Relaxed structures from a DFT study of gaseous PtCl; name: platinum monochloride

They can include metastable forms and fragments. An ion may have rearranged or come apart. Learned potentials proposed many of the starting structures.

The neutral form of PtCl (1 Cl and 1 Pt atoms, doublet), relaxed in ωB97X-D3(BJ):
2
pbc="F F F"
Pt 0.859 -0.336 -0.61
Cl -0.859 0.336 0.61

The cation of PtCl (1 Cl and 1 Pt atoms, charge +1, triplet), relaxed in ωB97X-D3(BJ):
2
pbc="F F F"
Pt 0.808 -0.33 -0.611
Cl -0.808 0.33 0.611

The anion of PtCl (1 Cl and 1 Pt atoms, charge -1, singlet), relaxed in ωB97X-D3(BJ):
2
pbc="F F F"
Pt 0.839 -0.343 -0.638
Cl -0.839 0.343 0.638
